Relaxed structures: Fm-3m Au(111) on Pmn21 Cu2CdSiSe4(010)

14 cells of Au(111) on 2 of Cu2CdSiSe4(010), with [2-31] along [100]; the film is strained by +3.9% and −1.6% in the plane and −1.5% along its normal. The learned potential PET-MAD placed the film on the substrate, for up to three pairs of terminations. DFT then relaxed up to 6 Å on each side of the interface, with the rest of the substrate held and the rest of the film rigid, and the same atoms of each slab alone.

The interface (Au70Cd16Cu32Se64Si16), relaxed in r2SCAN+rVV10:
198
Lattice="0 7.9889 0 -13.1128 0 0 0 0 50.4" pbc="T T F"
Se -7.396 2.194 6.859
Se -0.84 2.194 6.859
Se -7.393 5.81 6.864
Se -0.837 5.81 6.864
Cu -9.556 2.037 7.696
Cu -3 2.037 7.696
Se -10.867 3.993 7.687
Se -4.311 3.993 7.687
Cu -9.558 5.947 7.702
Cu -3.002 5.947 7.702
Si -6.614 4 8.014
Si -0.057 4 8.014
Cd -6.699 0.011 8.199
Cd -0.143 0.011 8.199
Se -10.552 -0.001 8.297
Se -3.996 -0.001 8.297
Cd -9.869 3.994 10.193
Se -7.203 3.996 10.25
Cd -3.313 3.994 10.193
Se -0.646 3.996 10.25
Si -9.88 0.001 10.481
Si -3.323 0.001 10.481
Se -7.596 0 10.682
Se -1.04 0 10.682
Cu -6.556 2.005 11.433
Cu 0 2.005 11.433
Cu -6.556 5.984 11.433
Cu 0 5.984 11.433
Se -10.726 1.82 11.562
Se -4.169 1.82 11.562
Se -10.726 6.169 11.562
Se -4.169 6.169 11.562
Se -7.448 2.175 13.686
Se -0.891 2.175 13.686
Se -7.448 5.814 13.686
Se -0.891 5.814 13.686
Cu -9.835 1.989 13.815
Cu -3.278 1.989 13.815
Cu -9.835 6 13.815
Cu -3.278 6 13.815
Se -10.873 3.994 14.607
Se -4.316 3.994 14.607
Si -6.609 3.994 14.807
Si -0.053 3.994 14.807
Se -10.487 0 15
Cd -6.58 0 14.978
Se -3.93 0 15
Cd -0.023 0 14.978
Cd -9.858 3.994 17.044
Se -7.209 3.994 17.022
Cd -3.301 3.994 17.044
Se -0.652 3.994 17.022
Si -9.887 0 17.215
Si -3.331 0 17.215
Se -7.594 0 17.415
Se -1.038 0 17.415
Cu -6.556 2.005 18.207
Cu 0 2.005 18.207
Cu -6.556 5.984 18.207
Cu 0 5.984 18.207
Se -10.726 1.82 18.336
Se -4.169 1.82 18.336
Se -10.726 6.169 18.336
Se -4.169 6.169 18.336
Se -7.448 2.175 20.46
Se -0.891 2.175 20.46
Se -7.448 5.814 20.46
Se -0.891 5.814 20.46
Cu -9.835 1.989 20.589
Cu -3.278 1.989 20.589
Cu -9.835 6 20.589
Cu -3.278 6 20.589
Se -10.873 3.994 21.381
Se -4.316 3.994 21.381
Si -6.609 3.994 21.581
Si -0.053 3.994 21.581
Se -10.487 0 21.775
Cd -6.58 0 21.753
Se -3.93 0 21.775
Cd -0.023 0 21.753
Cd -9.858 3.994 23.818
Se -7.209 3.994 23.797
Cd -3.301 3.994 23.818
Se -0.652 3.994 23.797
Si -9.887 0 23.99
Si -3.331 0 23.99
Se -7.594 0 24.19
Se -1.038 0 24.19
Cu -6.556 2.005 24.982
Cu 0 2.005 24.982
Cu -6.556 5.984 24.982
Cu 0 5.984 24.982
Se -10.726 1.82 25.111
Se -4.169 1.82 25.111
Se -10.726 6.169 25.111
Se -4.169 6.169 25.111
Se -7.448 2.175 27.235
Se -0.891 2.175 27.235
Se -7.448 5.814 27.235
Se -0.891 5.814 27.235
Cu -9.823 1.996 27.344
Cu -3.268 2.011 27.34
Cu -3.269 5.95 27.338
Cu -9.823 5.978 27.343
Se -10.868 3.989 28.139
Se -4.332 3.981 28.152
Si -6.626 3.994 28.408
Si -0.049 3.998 28.362
Se -10.531 7.98 28.42
Se -3.911 7.975 28.424
Cd -6.554 0.002 28.48
Cd -0.064 7.987 28.563
Si -9.967 0.022 30.63
Cd -3.294 3.786 30.587
Se -0.693 4.045 30.59
Cd -9.801 4.15 30.569
Si -3.359 7.934 30.639
Se -7.192 4.019 30.67
Se -7.674 0.007 30.86
Se -1.083 0.072 30.996
Se -10.83 1.905 31.58
Se -4.241 6.06 31.585
Se -4.384 1.669 31.72
Se -10.901 6.252 31.742
Cu -0.14 2.155 32.015
Cu -6.643 6.149 32.013
Cu -6.89 1.929 32.086
Cu -0.336 5.985 32.063
Au -0.293 4.107 33.97
Au -6.898 0.131 34.096
Au -8.669 2.404 34.052
Au -7.86 5.262 34.115
Au -2.134 6.37 34.084
Au -4.036 0.73 34.212
Au -1.267 1.326 34.181
Au -11.531 1.786 34.177
Au -5.953 3.122 34.197
Au -3.08 3.592 34.187
Au -10.593 4.584 34.217
Au -5 5.861 34.188
Au -9.671 7.495 34.21
Au -12.532 6.992 34.277
Au -2.442 0.084 36.478
Au -12.738 0.68 36.522
Au -9.919 1.239 36.476
Au -7.126 1.8 36.486
Au -4.33 2.426 36.509
Au -1.514 2.962 36.514
Au -11.832 3.511 36.494
Au -8.988 4.065 36.502
Au -6.191 4.712 36.526
Au -3.387 5.266 36.496
Au -0.586 5.752 36.507
Au -10.878 6.359 36.528
Au -8.059 6.943 36.503
Au -5.257 7.561 36.485
Au -11.159 0.069 38.819
Au -8.349 0.639 38.819
Au -5.539 1.21 38.819
Au -2.729 1.781 38.819
Au -13.032 2.351 38.819
Au -10.222 2.922 38.819
Au -7.412 3.493 38.819
Au -4.602 4.063 38.819
Au -1.792 4.634 38.819
Au -12.095 5.205 38.819
Au -9.285 5.775 38.819
Au -6.476 6.346 38.819
Au -3.666 6.916 38.819
Au -0.856 7.487 38.819
Au -6.779 0.048 41.148
Au -3.969 0.619 41.148
Au -1.159 1.19 41.148
Au -11.462 1.76 41.148
Au -8.653 2.331 41.148
Au -5.843 2.901 41.148
Au -3.033 3.472 41.148
Au -0.223 4.043 41.148
Au -10.526 4.613 41.148
Au -7.716 5.184 41.148
Au -4.906 5.755 41.148
Au -2.096 6.325 41.148
Au -12.399 6.896 41.148
Au -9.589 7.466 41.148
Au -2.398 0.033 43.53
Au -12.701 0.604 43.53
Au -9.891 1.174 43.53
Au -7.081 1.745 43.53
Au -4.271 2.316 43.53
Au -1.462 2.886 43.53
Au -11.764 3.457 43.53
Au -8.955 4.027 43.53
Au -6.145 4.598 43.53
Au -3.335 5.169 43.53
Au -0.525 5.739 43.53
Au -10.828 6.31 43.53
Au -8.018 6.881 43.53
Au -5.208 7.451 43.53

The strained slab of Fm-3m Au(111) alone (Au70), relaxed in r2SCAN+rVV10:
70
Lattice="0 7.9889 0 -13.1128 0 0 0 0 23.04" pbc="T T F"
Au -6.837 0.148 6.853
Au -4.027 0.719 6.853
Au -1.218 1.293 6.854
Au -11.521 1.867 6.854
Au -8.71 2.43 6.854
Au -5.901 3.001 6.854
Au -3.091 3.575 6.853
Au -0.281 4.147 6.853
Au -10.583 4.715 6.853
Au -7.774 5.285 6.854
Au -4.963 5.855 6.853
Au -2.154 6.428 6.854
Au -12.457 7 6.854
Au -9.647 7.568 6.854
Au -2.434 0.113 9.201
Au -12.737 0.683 9.201
Au -9.928 1.253 9.201
Au -7.117 1.823 9.201
Au -4.307 2.394 9.201
Au -1.498 2.966 9.201
Au -11.801 3.537 9.202
Au -8.991 4.106 9.201
Au -6.181 4.676 9.201
Au -3.372 5.247 9.201
Au -0.562 5.819 9.201
Au -10.864 6.389 9.201
Au -8.054 6.959 9.201
Au -5.244 7.53 9.201
Au -11.154 0.075 11.521
Au -8.344 0.646 11.521
Au -5.534 1.216 11.521
Au -2.724 1.787 11.521
Au -13.027 2.358 11.521
Au -10.217 2.928 11.521
Au -7.408 3.499 11.521
Au -4.598 4.07 11.521
Au -1.788 4.64 11.521
Au -12.091 5.211 11.521
Au -9.281 5.781 11.521
Au -6.471 6.352 11.521
Au -3.661 6.923 11.521
Au -0.851 7.493 11.521
Au -6.775 0.054 13.849
Au -3.965 0.625 13.849
Au -1.155 1.196 13.849
Au -11.458 1.766 13.849
Au -8.648 2.337 13.849
Au -5.838 2.908 13.849
Au -3.028 3.478 13.849
Au -0.218 4.049 13.849
Au -10.521 4.62 13.849
Au -7.711 5.19 13.849
Au -4.902 5.761 13.849
Au -2.092 6.332 13.849
Au -12.395 6.902 13.849
Au -9.585 7.473 13.849
Au -2.394 0.039 16.231
Au -12.696 0.61 16.231
Au -9.887 1.181 16.231
Au -7.077 1.751 16.231
Au -4.267 2.322 16.231
Au -1.457 2.893 16.231
Au -11.76 3.463 16.231
Au -8.95 4.034 16.231
Au -6.14 4.604 16.231
Au -3.33 5.175 16.231
Au -0.52 5.746 16.231
Au -10.823 6.316 16.231
Au -8.013 6.887 16.231
Au -5.204 7.458 16.231
